Relaxed crystal structures

Nd3PbN (Pm-3m), no spin, relaxed in r2SCAN:
{"group": "Pm-3m", "cell": {"a": 5.022}, "sites": [["Nd", "3c", 0, 0.5, 0.5], ["Pb", "1a", 0, 0, 0], ["N", "1b", 0.5, 0.5, 0.5]]}
